Relaxed structures from a DFT study of interstitial H in a stack of amorphous SiO2 between Ru(0001) electrodes with 1.1 more O per nm²

They can include metastable forms and reference structures, such as a clean host or a free molecule. Learned potentials proposed many of the starting structures, and made any amorphous part.

A periodic cell (HO74Ru75Si36), relaxed in r2SCAN:
186
Lattice="9.7515 0 0 0.3751 9.7442 0 0.5397 -0.2174 29.5115" pbc="T T T"
Ru 9.442 0.492 0.034
Ru 7.549 2.507 0.019
Ru 3.077 3.813 0.006
Ru 5.701 4.44 0.021
Ru 1.238 5.752 0.025
Ru 6.456 7.002 0.035
Ru 9.081 7.688 0.046
Ru 4.577 8.919 0.03
Ru 7.204 9.607 0.048
Ru 1.939 8.366 0.073
Ru 3.803 0.752 2.043
Ru 6.435 1.409 2.037
Ru 1.937 2.709 2.03
Ru 4.558 3.349 2.04
Ru 1.182 0.122 2.085
Ru 9.078 2.047 2.068
Ru 7.191 4.009 2.059
Ru 9.817 4.645 2.069
Ru 2.692 5.295 2.091
Ru 5.319 5.957 2.056
Ru 7.931 6.603 2.071
Ru 0.781 7.229 2.112
Ru 3.458 7.887 2.097
Ru 6.077 8.545 2.086
Ru 8.703 9.197 2.084
Ru 9.443 0.552 4.217
Ru 2.335 1.198 4.212
Ru 4.921 1.81 4.18
Ru 7.606 2.478 4.197
Ru 0.449 3.137 4.225
Ru 3.065 3.787 4.213
Ru 5.691 4.47 4.195
Ru 8.338 5.093 4.215
Ru 1.198 5.724 4.219
Ru 3.835 6.38 4.22
Ru 6.446 7.029 4.235
Ru 9.074 7.686 4.237
Ru 1.946 8.332 4.217
Ru 4.575 8.995 4.215
Ru 7.2 9.632 4.224
H 6.067 2.91 5.254
Ru 1.198 0.106 6.356
Ru 3.817 0.749 6.369
Ru 6.452 1.38 6.416
Ru 9.084 2.053 6.369
Ru 1.947 2.707 6.365
Ru 4.549 3.358 6.398
Ru 7.218 4.024 6.389
Ru 9.82 4.653 6.37
Ru 2.7 5.304 6.379
Ru 5.311 5.954 6.374
Ru 7.957 6.582 6.358
Ru 0.843 7.253 6.353
Ru 3.448 7.905 6.365
Ru 6.065 8.553 6.364
Ru 8.707 9.208 6.357
Ru 9.468 0.573 8.415
Ru 2.327 1.202 8.428
Ru 4.935 1.847 8.436
Ru 7.574 2.464 8.432
Ru 0.478 3.125 8.422
Ru 3.065 3.79 8.432
Ru 5.668 4.415 8.435
Ru 1.248 5.74 8.42
Ru 3.813 6.392 8.427
Ru 6.48 7.08 8.421
Ru 9.058 7.721 8.397
Ru 1.963 8.347 8.419
Ru 4.533 8.982 8.428
Ru 7.217 9.648 8.441
Ru 8.317 5.059 8.457
O 7.795 7.815 10.078
O 8.107 5.183 10.427
Si 8.089 6.612 11.166
O 9.547 6.867 11.868
O 6.865 6.681 12.226
O 5.517 8.931 12.631
O 2.692 0.564 12.872
O 4.3 6.539 12.996
Si 5.701 7.36 13.089
O 1.829 5.634 13.153
Si 0.711 6.833 13.19
O 1.527 8.212 13.395
Si 4.207 0.223 13.458
O 4.959 1.595 13.888
Si 3.304 5.591 13.865
O 4.042 4.144 13.999
Si 2.393 9.364 14.071
O 9.419 6.777 14.43
O 6.182 7.31 14.62
O 0.417 2.73 14.731
O 7.967 4.453 14.749
O 3.906 9.033 14.663
Si 4.38 2.799 14.843
O 1.196 0.367 15.246
O 2.99 2.27 15.441
O 2.982 6.149 15.359
Si 8.691 5.802 15.459
Si 9.04 3.52 15.562
Si 1.463 1.908 15.682
O 5.4 3.021 16.086
O 9.77 4.856 16.235
Si 6.278 7.24 16.212
O 7.722 6.56 16.486
O 8.498 2.529 16.751
Si 3.459 6.537 16.839
O 6.279 8.73 16.812
O 5.086 6.357 16.876
O 1.195 2.315 17.239
O 3.13 8.085 17.204
Si 5.628 2.734 17.674
O 6.303 1.285 17.967
Si 9.543 2.591 18.036
O 2.685 5.682 17.995
Si 6.204 9.516 18.216
O 4.183 2.827 18.401
O 6.582 3.831 18.353
O 9.197 4.021 18.738
Si 3.408 8.654 18.698
O 4.312 -0.129 18.751
O 2.14 9.519 19.121
O 9.583 1.514 19.247
Si 7.721 4.448 19.299
O 7.399 6.027 19.315
O 7.051 8.702 19.316
Si 2.819 5.986 19.606
O 3.705 7.362 19.663
Si 3.64 3.064 19.899
Si 1.195 1.001 19.991
O 2.256 2.235 20.107
Si 7.55 7.412 20.129
O 3.437 4.639 20.215
O 9.117 7.624 20.384
O 1.545 6.33 20.523
O 7.705 3.848 20.807
O 4.803 2.654 20.965
O 0.835 0.377 21.421
Si 10.058 6.824 21.419
O 6.791 7.224 21.554
O 9.372 5.498 22.05
Si 8.485 4.151 22.183
O 3.605 1.024 22.472
Si 4.667 2.246 22.512
O 10.277 7.875 22.634
O 9.405 2.902 22.684
Si 1.285 9.303 22.804
Si 6.702 7.865 23.033
O 7.758 9.126 23.088
O 5.998 1.625 23.178
O 5.226 8.486 23.227
O 7.344 4.348 23.3
O 2.706 8.72 23.29
O 4.15 3.488 23.424
Si 4.052 9.531 23.509
O 0.546 0.696 23.918
Si 6.949 0.636 24.033
Si 9.515 2.107 24.107
O 6.942 6.753 24.19
O 8.067 1.616 24.628
Si 7.06 5.194 24.638
Si 4.198 4.118 24.916
O 3.787 0.517 24.951
O 3.254 5.405 25.081
O 10.111 3.12 25.23
O 6.277 -0.165 25.256
O 5.7 4.591 25.284
O 8.234 4.969 25.716
O 3.624 2.984 25.961
Si 9.635 4.335 26.237
O 0.935 5.575 26.201
Si 3.809 1.427 26.274
O 2.709 7.672 26.303
Si 2.477 6.046 26.36
Si 5.957 -0.197 26.825
O 5.26 1.301 27.071
O 2.716 0.609 27.193
O 5.043 8.562 27.224
Si 3.33 8.661 27.465
O 7.68 9.209 27.574
O 9.479 3.741 27.745
O 3.046 5.461 27.779
Ru 2.808 0.976 29.496
Ru 5.459 1.651 29.475
Ru 0.932 2.946 29.496
Ru 8.863 4.844 29.495
Ru 4.312 6.116 29.508

A periodic cell (HO74Ru75Si36), relaxed in r2SCAN:
186
Lattice="9.7515 0 0 0.3751 9.7442 0 0.5397 -0.2174 29.5115" pbc="T T T"
Ru 9.443 0.498 0.037
Ru 7.564 2.504 0.011
Ru 5.698 4.454 0.015
Ru 1.239 5.756 0.029
Ru 3.777 6.338 -0.001
Ru 6.455 7.006 0.038
Ru 9.085 7.69 0.047
Ru 4.578 8.922 0.032
Ru 7.208 9.604 0.038
Ru 1.941 8.369 0.077
Ru 3.804 0.754 2.044
Ru 6.441 1.391 2.019
Ru 1.94 2.715 2.03
Ru 4.535 3.355 2.022
Ru 7.21 4.026 2.042
Ru 1.183 0.126 2.088
Ru 9.078 2.049 2.068
Ru 9.817 4.649 2.071
Ru 2.697 5.296 2.097
Ru 5.319 5.96 2.056
Ru 7.934 6.606 2.074
Ru 0.782 7.234 2.112
Ru 3.46 7.889 2.1
Ru 6.081 8.549 2.089
Ru 8.703 9.2 2.086
H 6.068 2.942 3.166
Ru 9.444 0.557 4.22
Ru 2.338 1.203 4.214
Ru 4.929 1.815 4.234
Ru 0.451 3.14 4.227
Ru 3.067 3.789 4.223
Ru 5.695 4.476 4.25
Ru 8.34 5.097 4.221
Ru 1.202 5.727 4.221
Ru 3.836 6.385 4.224
Ru 6.449 7.033 4.237
Ru 9.077 7.69 4.24
Ru 1.947 8.336 4.218
Ru 4.577 8.998 4.219
Ru 7.202 9.635 4.232
Ru 7.606 2.481 4.25
Ru 1.202 0.11 6.358
Ru 3.822 0.755 6.367
Ru 6.448 1.408 6.399
Ru 9.085 2.058 6.369
Ru 1.948 2.707 6.37
Ru 4.575 3.355 6.381
Ru 7.204 4.012 6.375
Ru 9.824 4.656 6.372
Ru 2.703 5.309 6.381
Ru 5.315 5.959 6.374
Ru 7.959 6.588 6.361
Ru 0.844 7.257 6.353
Ru 3.45 7.909 6.366
Ru 6.065 8.556 6.368
Ru 8.713 9.211 6.36
Ru 9.471 0.573 8.416
Ru 2.33 1.206 8.43
Ru 4.948 1.861 8.429
Ru 7.562 2.474 8.426
Ru 0.481 3.133 8.425
Ru 3.067 3.793 8.422
Ru 5.677 4.406 8.429
Ru 8.315 5.06 8.45
Ru 1.25 5.742 8.421
Ru 3.812 6.396 8.428
Ru 6.489 7.084 8.424
Ru 9.061 7.725 8.401
Ru 1.966 8.352 8.422
Ru 4.538 8.986 8.428
Ru 7.216 9.655 8.428
O 7.8 7.813 10.082
O 8.108 5.182 10.422
Si 8.089 6.608 11.168
O 9.544 6.862 11.875
O 6.863 6.678 12.226
O 5.515 8.93 12.637
O 2.691 0.564 12.881
O 4.298 6.538 13.001
Si 5.7 7.358 13.092
O 1.827 5.634 13.159
Si 0.709 6.832 13.196
O 1.526 8.211 13.403
Si 4.205 0.221 13.465
O 4.957 1.593 13.895
Si 3.303 5.591 13.87
O 4.039 4.144 14.005
Si 2.391 9.364 14.079
O 9.419 6.777 14.438
O 6.181 7.307 14.622
O 0.42 2.733 14.738
O 3.904 9.032 14.67
Si 4.379 2.798 14.848
O 7.969 4.454 14.756
O 1.195 0.368 15.255
O 2.99 2.269 15.448
O 2.98 6.15 15.363
Si 8.691 5.803 15.467
Si 9.041 3.522 15.569
Si 1.463 1.909 15.69
O 5.4 3.022 16.09
O 9.77 4.857 16.243
Si 6.276 7.24 16.215
O 7.72 6.562 16.492
O 8.499 2.53 16.755
Si 3.457 6.537 16.842
O 6.274 8.731 16.813
O 5.084 6.358 16.88
O 1.196 2.318 17.246
O 3.128 8.085 17.208
Si 5.626 2.734 17.677
O 6.3 1.285 17.97
Si 9.542 2.591 18.041
O 2.683 5.683 17.998
Si 6.201 9.516 18.217
O 4.18 2.827 18.402
O 6.58 3.83 18.356
O 9.196 4.02 18.743
Si 3.406 8.654 18.701
O 4.309 -0.129 18.754
O 2.138 9.519 19.125
O 9.58 1.513 19.25
Si 7.719 4.446 19.302
O 7.398 6.025 19.318
O 7.049 8.7 19.315
Si 2.817 5.987 19.608
O 3.703 7.362 19.666
Si 3.637 3.064 19.899
Si 1.192 1.001 19.994
O 2.253 2.235 20.109
Si 7.548 7.41 20.129
O 3.434 4.639 20.217
O 9.115 7.624 20.385
O 1.543 6.332 20.525
O 7.701 3.844 20.808
O 4.8 2.653 20.964
O 0.831 0.375 21.423
Si 10.055 6.823 21.42
O 6.787 7.223 21.553
O 9.368 5.496 22.048
Si 8.482 4.149 22.183
O 3.6 1.025 22.472
Si 4.663 2.245 22.511
O 10.273 7.873 22.635
O 9.401 2.901 22.686
Si 1.281 9.3 22.805
Si 6.698 7.865 23.031
O 7.754 9.126 23.085
O 5.994 1.624 23.176
O 5.222 8.486 23.223
O 7.34 4.347 23.299
O 2.702 8.719 23.289
O 4.148 3.489 23.422
Si 4.048 9.531 23.508
O 0.541 0.693 23.919
Si 6.944 0.635 24.03
Si 9.511 2.104 24.107
O 6.937 6.753 24.189
O 8.061 1.614 24.627
Si 7.056 5.194 24.636
Si 4.196 4.116 24.915
O 3.784 0.515 24.95
O 3.251 5.403 25.084
O 10.106 3.116 25.231
O 6.272 -0.168 25.252
O 5.698 4.59 25.283
O 8.231 4.97 25.713
O 3.622 2.981 25.959
Si 9.63 4.331 26.237
O 0.933 5.568 26.205
Si 3.808 1.424 26.273
O 2.706 7.666 26.309
Si 2.474 6.04 26.364
Si 6.33 9.542 26.821
O 5.261 1.298 27.068
O 2.715 0.607 27.193
O 5.04 8.559 27.221
Si 3.329 8.66 27.467
O 7.678 9.198 27.566
O 9.47 3.738 27.744
O 3.042 5.452 27.784
Ru 2.81 0.977 29.498
Ru 5.448 1.646 29.47
Ru 0.933 2.944 29.499
Ru 3.616 3.603 29.505
Ru 8.866 4.849 29.489

A periodic cell (HO74Ru75Si36), relaxed in r2SCAN:
186
Lattice="9.7515 0 0 0.3751 9.7442 0 0.5397 -0.2174 29.5115" pbc="T T T"
Ru 9.444 0.481 0.038
Ru 7.553 2.493 0.023
Ru 3.081 3.796 0.008
Ru 5.702 4.429 0.03
Ru 1.24 5.738 0.024
Ru 6.456 6.988 0.042
Ru 9.081 7.674 0.049
Ru 4.58 8.908 0.034
Ru 7.205 9.591 0.049
Ru 1.943 8.352 0.071
Ru 3.81 0.741 2.046
Ru 6.441 1.397 2.041
Ru 1.936 2.697 2.032
Ru 4.565 3.337 2.046
Ru 1.182 0.103 2.082
Ru 9.072 2.035 2.072
Ru 7.191 3.991 2.067
Ru 9.817 4.633 2.072
Ru 2.695 5.288 2.091
Ru 5.321 5.939 2.062
Ru 7.933 6.589 2.078
Ru 0.783 7.215 2.113
Ru 3.458 7.873 2.097
Ru 6.079 8.53 2.09
Ru 8.704 9.183 2.088
Ru 9.449 0.534 4.22
Ru 2.308 1.16 4.192
Ru 4.99 1.812 4.186
Ru 7.571 2.469 4.224
Ru 0.444 3.129 4.225
Ru 3.065 3.803 4.197
Ru 5.71 4.428 4.222
Ru 8.333 5.069 4.22
Ru 1.201 5.711 4.223
Ru 3.834 6.367 4.224
Ru 6.448 7.015 4.238
Ru 9.078 7.669 4.241
Ru 1.946 8.32 4.22
Ru 4.583 8.969 4.216
Ru 7.196 9.628 4.228
H 3.462 2.264 5.27
Ru 1.195 0.083 6.364
Ru 3.832 0.71 6.391
Ru 6.453 1.39 6.4
Ru 9.079 2.045 6.368
Ru 1.916 2.698 6.39
Ru 4.603 3.361 6.403
Ru 7.198 3.991 6.369
Ru 9.822 4.637 6.374
Ru 2.698 5.296 6.389
Ru 5.316 5.933 6.373
Ru 7.958 6.568 6.358
Ru 0.845 7.237 6.357
Ru 3.45 7.893 6.369
Ru 6.064 8.538 6.366
Ru 8.708 9.195 6.359
Ru 9.47 0.558 8.417
Ru 2.32 1.176 8.44
Ru 4.956 1.836 8.436
Ru 7.563 2.451 8.427
Ru 0.484 3.116 8.438
Ru 3.062 3.785 8.439
Ru 5.677 4.398 8.442
Ru 8.311 5.044 8.45
Ru 1.251 5.721 8.429
Ru 3.811 6.375 8.43
Ru 6.487 7.065 8.421
Ru 9.057 7.706 8.396
Ru 1.967 8.335 8.43
Ru 4.536 8.971 8.439
Ru 7.214 9.638 8.435
O 7.793 7.804 10.074
O 8.094 5.173 10.423
Si 8.084 6.601 11.163
O 9.543 6.855 11.862
O 6.865 6.683 12.228
O 5.514 8.939 12.625
O 2.69 0.574 12.86
O 4.299 6.547 12.994
Si 5.7 7.368 13.086
O 1.828 5.642 13.152
Si 0.709 6.839 13.183
Si 4.203 0.231 13.45
O 1.521 8.222 13.378
O 4.954 1.602 13.886
Si 3.303 5.601 13.864
O 4.039 4.153 13.999
Si 2.386 9.374 14.057
O 9.419 6.789 14.426
O 6.178 7.327 14.617
O 0.411 2.743 14.727
O 7.964 4.468 14.747
O 3.897 9.041 14.652
Si 4.376 2.806 14.841
O 1.188 0.377 15.232
O 2.983 2.279 15.436
O 2.98 6.162 15.357
Si 8.69 5.816 15.456
Si 9.035 3.534 15.56
Si 1.456 1.917 15.676
O 5.395 3.028 16.085
O 9.768 4.869 16.232
Si 6.277 7.256 16.21
O 7.721 6.576 16.482
O 8.493 2.544 16.749
Si 3.458 6.552 16.836
O 6.279 8.746 16.812
O 5.084 6.373 16.874
O 1.189 2.321 17.234
O 3.127 8.1 17.2
Si 5.626 2.747 17.674
O 6.302 1.3 17.97
Si 9.538 2.603 18.033
O 2.684 5.697 17.992
Si 6.201 9.53 18.216
O 4.181 2.841 18.401
O 6.579 3.847 18.351
O 4.307 -0.113 18.746
O 9.194 4.034 18.735
Si 3.404 8.67 18.694
O 2.136 9.537 19.115
O 9.58 1.53 19.247
Si 7.719 4.462 19.296
O 7.398 6.042 19.313
O 7.044 8.716 19.319
Si 2.817 6.002 19.603
O 3.701 7.379 19.66
Si 3.638 3.08 19.899
Si 1.193 1.017 19.989
O 2.254 2.251 20.105
Si 7.547 7.425 20.129
O 3.436 4.655 20.214
O 9.114 7.64 20.383
O 1.541 6.345 20.518
O 7.703 3.864 20.805
O 4.799 2.669 20.967
O 0.838 0.389 21.418
Si 10.056 6.839 21.416
O 6.79 7.234 21.556
O 9.37 5.514 22.048
Si 8.484 4.166 22.181
O 3.604 1.034 22.472
Si 4.666 2.256 22.513
O 10.277 7.889 22.631
O 9.404 2.917 22.681
Si 1.286 9.316 22.802
Si 6.702 7.876 23.034
O 7.758 9.137 23.088
O 5.997 1.634 23.176
O 5.226 8.497 23.228
O 7.344 4.361 23.301
O 2.705 8.733 23.294
O 4.149 3.496 23.427
Si 4.052 9.542 23.512
O 0.545 0.711 23.914
Si 6.949 0.648 24.032
Si 9.515 2.122 24.104
O 6.943 6.765 24.192
O 8.066 1.63 24.625
Si 7.06 5.206 24.64
Si 4.198 4.126 24.92
O 3.791 0.528 24.953
O 3.249 5.409 25.082
O 10.11 3.133 25.227
O 6.281 -0.154 25.258
O 5.7 4.603 25.284
O 8.232 4.979 25.719
O 3.63 2.991 25.968
Si 9.633 4.343 26.24
O 0.933 5.584 26.209
Si 3.814 1.433 26.279
O 2.713 7.676 26.304
Si 2.477 6.051 26.363
Si 5.963 -0.193 26.827
O 5.265 1.304 27.078
O 2.722 0.61 27.196
O 5.05 8.563 27.223
Si 3.338 8.663 27.466
O 7.687 9.212 27.573
O 9.479 3.742 27.745
O 3.048 5.464 27.78
Ru 2.812 0.967 29.499
Ru 5.455 1.637 29.479
Ru 0.932 2.931 29.501
Ru 8.866 4.832 29.5
Ru 4.317 6.103 29.507

A periodic cell (HO74Ru75Si36), relaxed in r2SCAN:
186
Lattice="9.7515 0 0 0.3751 9.7442 0 0.5397 -0.2174 29.5115" pbc="T T T"
Ru 9.445 0.487 0.035
Ru 7.554 2.497 0.025
Ru 3.081 3.805 0.009
Ru 5.701 4.436 0.029
Ru 1.242 5.742 0.025
Ru 3.777 6.326 -0.001
Ru 6.454 6.992 0.042
Ru 9.082 7.679 0.043
Ru 4.58 8.911 0.03
Ru 7.204 9.598 0.047
Ru 1.941 8.358 0.073
Ru 3.816 0.747 2.045
Ru 6.435 1.403 2.041
Ru 1.94 2.704 2.03
Ru 4.564 3.339 2.047
Ru 1.185 0.109 2.082
Ru 9.07 2.041 2.068
Ru 7.188 3.997 2.066
Ru 9.815 4.641 2.068
Ru 2.696 5.288 2.094
Ru 5.321 5.943 2.064
Ru 7.933 6.594 2.075
Ru 0.781 7.22 2.109
Ru 3.459 7.879 2.097
Ru 6.077 8.537 2.091
Ru 8.7 9.184 2.083
Ru 9.416 0.516 4.199
Ru 2.372 1.182 4.19
Ru 4.954 1.828 4.208
Ru 7.562 2.483 4.219
Ru 0.442 3.166 4.205
Ru 3.084 3.781 4.217
Ru 5.702 4.425 4.223
Ru 8.333 5.075 4.218
Ru 1.197 5.717 4.222
Ru 3.834 6.376 4.223
Ru 6.448 7.019 4.237
Ru 9.077 7.678 4.239
Ru 1.952 8.314 4.214
Ru 4.576 8.986 4.218
Ru 7.199 9.629 4.228
H 0.836 1.609 5.263
Ru 1.209 0.065 6.381
Ru 3.832 0.744 6.371
Ru 6.448 1.4 6.396
Ru 9.049 2.056 6.388
Ru 1.969 2.718 6.391
Ru 4.577 3.343 6.38
Ru 7.199 3.995 6.366
Ru 9.819 4.651 6.378
Ru 2.701 5.296 6.383
Ru 5.315 5.939 6.369
Ru 7.958 6.572 6.358
Ru 0.846 7.244 6.357
Ru 3.447 7.899 6.366
Ru 6.062 8.545 6.366
Ru 8.702 9.192 6.363
Ru 9.462 0.558 8.424
Ru 2.335 1.188 8.44
Ru 4.942 1.844 8.427
Ru 7.563 2.459 8.432
Ru 0.479 3.127 8.434
Ru 3.07 3.785 8.435
Ru 5.673 4.402 8.426
Ru 1.248 5.725 8.427
Ru 3.815 6.383 8.425
Ru 6.483 7.071 8.419
Ru 9.058 7.711 8.403
Ru 1.967 8.338 8.437
Ru 4.536 8.977 8.43
Ru 7.214 9.644 8.433
Ru 8.31 5.047 8.453
O 7.788 7.803 10.075
O 8.102 5.173 10.425
Si 8.083 6.601 11.165
O 9.54 6.861 11.866
O 6.861 6.676 12.227
O 5.515 8.934 12.628
O 2.691 0.569 12.864
O 4.296 6.543 12.995
Si 5.698 7.362 13.088
O 1.825 5.639 13.154
Si 0.707 6.837 13.187
O 1.522 8.218 13.384
Si 4.204 0.227 13.453
O 4.955 1.598 13.886
Si 3.301 5.596 13.865
O 4.037 4.148 13.999
Si 2.388 9.37 14.062
O 9.417 6.786 14.429
O 6.178 7.317 14.618
O 0.415 2.74 14.729
O 7.965 4.462 14.748
O 3.899 9.037 14.656
Si 4.377 2.802 14.841
O 1.19 0.374 15.236
O 2.986 2.273 15.439
O 2.979 6.156 15.358
Si 8.689 5.811 15.458
Si 9.038 3.53 15.561
Si 1.458 1.913 15.678
O 5.396 3.027 16.084
O 9.768 4.865 16.233
Si 6.275 7.248 16.211
O 7.719 6.57 16.484
O 8.495 2.538 16.749
Si 3.456 6.546 16.837
O 6.277 8.74 16.81
O 5.083 6.366 16.875
O 1.191 2.319 17.236
O 3.127 8.094 17.202
Si 5.626 2.743 17.672
O 6.302 1.294 17.966
Si 9.54 2.598 18.034
O 2.682 5.692 17.994
Si 6.202 9.525 18.214
O 4.182 2.836 18.4
O 6.581 3.841 18.351
O 4.309 -0.12 18.748
O 9.195 4.029 18.736
Si 3.405 8.664 18.695
O 2.138 9.529 19.118
O 9.581 1.524 19.247
Si 7.72 4.457 19.297
O 7.399 6.036 19.313
O 7.048 8.71 19.314
Si 2.817 5.996 19.604
O 3.703 7.372 19.661
Si 3.639 3.074 19.898
Si 1.194 1.011 19.99
O 2.255 2.245 20.105
Si 7.549 7.421 20.128
O 3.436 4.649 20.214
O 9.116 7.635 20.383
O 1.543 6.34 20.522
O 7.704 3.858 20.805
O 4.801 2.664 20.965
O 0.836 0.386 21.419
Si 10.057 6.834 21.418
O 6.79 7.232 21.553
O 9.37 5.509 22.049
Si 8.485 4.161 22.181
O 3.604 1.032 22.472
Si 4.667 2.253 22.512
O 10.277 7.885 22.632
O 9.405 2.912 22.682
Si 1.285 9.312 22.803
Si 6.702 7.873 23.032
O 7.758 9.134 23.087
O 5.998 1.631 23.175
O 5.227 8.494 23.226
O 7.344 4.357 23.3
O 2.705 8.729 23.291
O 4.152 3.495 23.425
Si 4.052 9.539 23.509
O 0.546 0.706 23.916
Si 6.949 0.644 24.031
Si 9.516 2.117 24.104
O 6.942 6.762 24.189
O 8.067 1.626 24.625
Si 7.061 5.203 24.638
Si 4.2 4.124 24.918
O 3.791 0.525 24.951
O 3.252 5.407 25.082
O 10.112 3.129 25.227
O 6.28 -0.157 25.256
O 5.702 4.6 25.284
O 8.236 4.979 25.715
O 3.63 2.988 25.964
Si 9.635 4.34 26.239
O 0.937 5.578 26.212
Si 3.813 1.431 26.276
O 2.713 7.674 26.305
Si 2.48 6.049 26.363
Si 5.962 -0.194 26.826
O 5.264 1.303 27.076
O 2.721 0.609 27.193
O 5.048 8.563 27.221
Si 3.336 8.663 27.465
O 7.685 9.212 27.573
O 9.475 3.74 27.744
O 3.055 5.464 27.78
Ru 2.807 0.97 29.498
Ru 5.457 1.641 29.479
Ru 0.932 2.934 29.497
Ru 8.863 4.835 29.496

A periodic cell (HO74Ru75Si36), relaxed in r2SCAN:
186
Lattice="9.7515 0 0 0.3751 9.7442 0 0.5397 -0.2174 29.5115" pbc="T T T"
Ru 9.445 0.499 0.025
Ru 7.546 2.509 0.009
Ru 3.077 3.822 -0.001
Ru 5.697 4.454 0.013
Ru 1.24 5.769 0.012
Ru 6.454 7.01 0.034
Ru 9.081 7.693 0.041
Ru 4.577 8.929 0.033
Ru 7.203 9.615 0.045
Ru 1.942 8.375 0.072
Ru 3.806 0.767 2.047
Ru 6.429 1.416 2.035
Ru 9.078 2.029 2.047
Ru 1.942 2.718 2.026
Ru 4.56 3.358 2.041
Ru 7.159 4.022 2.041
Ru 9.836 4.674 2.043
Ru 1.182 0.131 2.084
Ru 2.693 5.305 2.091
Ru 5.32 5.96 2.057
Ru 7.929 6.617 2.067
Ru 0.781 7.239 2.107
Ru 3.458 7.897 2.098
Ru 6.078 8.552 2.087
Ru 8.705 9.206 2.084
H 8.697 3.564 3.18
Ru 9.45 0.549 4.221
Ru 2.332 1.212 4.211
Ru 4.954 1.845 4.205
Ru 7.542 2.469 4.244
Ru 0.484 3.139 4.249
Ru 3.074 3.79 4.217
Ru 5.691 4.448 4.221
Ru 8.322 5.13 4.239
Ru 1.207 5.742 4.221
Ru 3.835 6.391 4.219
Ru 6.449 7.036 4.235
Ru 9.076 7.693 4.237
Ru 1.945 8.344 4.216
Ru 4.576 9.001 4.215
Ru 7.193 9.652 4.225
Ru 1.202 0.114 6.356
Ru 3.822 0.766 6.362
Ru 6.442 1.413 6.394
Ru 9.077 2.063 6.368
Ru 1.951 2.713 6.369
Ru 4.575 3.36 6.377
Ru 7.193 4.013 6.368
Ru 9.824 4.664 6.375
Ru 2.701 5.314 6.379
Ru 5.314 5.958 6.368
Ru 7.954 6.597 6.36
Ru 0.842 7.263 6.354
Ru 3.446 7.915 6.36
Ru 6.064 8.56 6.363
Ru 8.708 9.216 6.357
Ru 9.469 0.58 8.41
Ru 2.325 1.208 8.427
Ru 4.942 1.864 8.424
Ru 7.566 2.476 8.422
Ru 0.476 3.136 8.424
Ru 3.064 3.803 8.425
Ru 5.67 4.419 8.422
Ru 8.311 5.062 8.45
Ru 1.248 5.747 8.422
Ru 3.812 6.404 8.421
Ru 6.481 7.089 8.424
Ru 9.057 7.73 8.401
Ru 1.965 8.357 8.421
Ru 4.536 8.994 8.421
Ru 7.213 9.663 8.428
O 7.794 7.807 10.079
O 8.105 5.175 10.423
Si 8.087 6.602 11.165
O 9.545 6.858 11.866
O 6.864 6.673 12.226
O 5.516 8.927 12.629
O 2.691 0.56 12.868
O 4.298 6.536 12.995
Si 5.7 7.355 13.088
O 1.827 5.631 13.153
Si 0.709 6.829 13.188
O 1.524 8.209 13.39
Si 4.206 0.219 13.455
O 4.957 1.591 13.887
Si 3.303 5.589 13.864
O 4.039 4.141 13.997
Si 2.39 9.361 14.067
O 9.417 6.775 14.428
O 6.18 7.308 14.618
O 0.414 2.727 14.729
O 7.965 4.451 14.748
O 3.903 9.029 14.66
Si 4.378 2.795 14.841
O 1.193 0.364 15.242
O 2.987 2.267 15.439
O 2.98 6.147 15.358
Si 8.689 5.8 15.457
Si 9.037 3.519 15.561
Si 1.46 1.905 15.681
O 5.398 3.02 16.084
O 9.769 4.854 16.232
Si 6.277 7.239 16.211
O 7.72 6.558 16.485
O 8.495 2.529 16.75
Si 3.457 6.537 16.837
O 6.279 8.73 16.811
O 5.084 6.358 16.875
O 1.193 2.312 17.238
O 3.127 8.085 17.202
Si 5.627 2.735 17.672
O 6.302 1.286 17.966
Si 9.541 2.591 18.035
O 2.683 5.682 17.994
Si 6.203 9.516 18.214
O 4.181 2.828 18.399
O 6.58 3.833 18.351
O 4.31 -0.128 18.747
O 9.195 4.021 18.737
Si 3.406 8.655 18.696
O 2.138 9.521 19.12
O 9.581 1.516 19.248
Si 7.719 4.449 19.297
O 7.398 6.029 19.315
O 7.049 8.704 19.316
Si 2.818 5.988 19.605
O 3.704 7.364 19.661
Si 3.64 3.066 19.898
Si 1.194 1.003 19.991
O 2.256 2.236 20.106
Si 7.549 7.414 20.129
O 3.436 4.64 20.215
O 9.116 7.627 20.384
O 1.544 6.332 20.523
O 7.703 3.849 20.805
O 4.803 2.656 20.963
O 0.835 0.379 21.421
Si 10.057 6.826 21.419
O 6.791 7.228 21.555
O 9.372 5.5 22.049
Si 8.484 4.153 22.181
O 3.604 1.029 22.473
Si 4.668 2.249 22.511
O 10.277 7.876 22.634
O 9.403 2.904 22.682
Si 1.285 9.304 22.804
Si 6.702 7.87 23.033
O 7.759 9.13 23.089
O 5.999 1.629 23.176
O 5.227 8.491 23.227
O 7.343 4.352 23.299
O 2.706 8.724 23.291
O 4.154 3.494 23.422
Si 4.052 9.536 23.51
O 0.544 0.698 23.917
Si 6.949 0.641 24.032
Si 9.516 2.11 24.105
O 6.942 6.757 24.191
O 8.067 1.621 24.629
Si 7.062 5.198 24.637
Si 4.201 4.124 24.914
O 3.787 0.523 24.951
O 3.259 5.413 25.076
O 10.115 3.123 25.226
O 6.276 -0.159 25.256
O 5.704 4.594 25.285
O 8.239 4.975 25.712
O 3.624 2.991 25.959
Si 9.639 4.338 26.233
O 0.941 5.577 26.199
Si 3.809 1.434 26.273
O 2.711 7.678 26.298
Si 2.482 6.051 26.355
Si 5.957 -0.191 26.825
O 5.261 1.308 27.071
O 2.716 0.615 27.192
O 5.042 8.569 27.226
Si 3.329 8.667 27.462
O 7.68 9.212 27.571
O 9.479 3.742 27.739
O 3.055 5.468 27.774
Ru 2.807 0.988 29.494
Ru 5.457 1.655 29.474
Ru 0.936 2.948 29.484
Ru 8.861 4.859 29.48
Ru 4.315 6.125 29.508
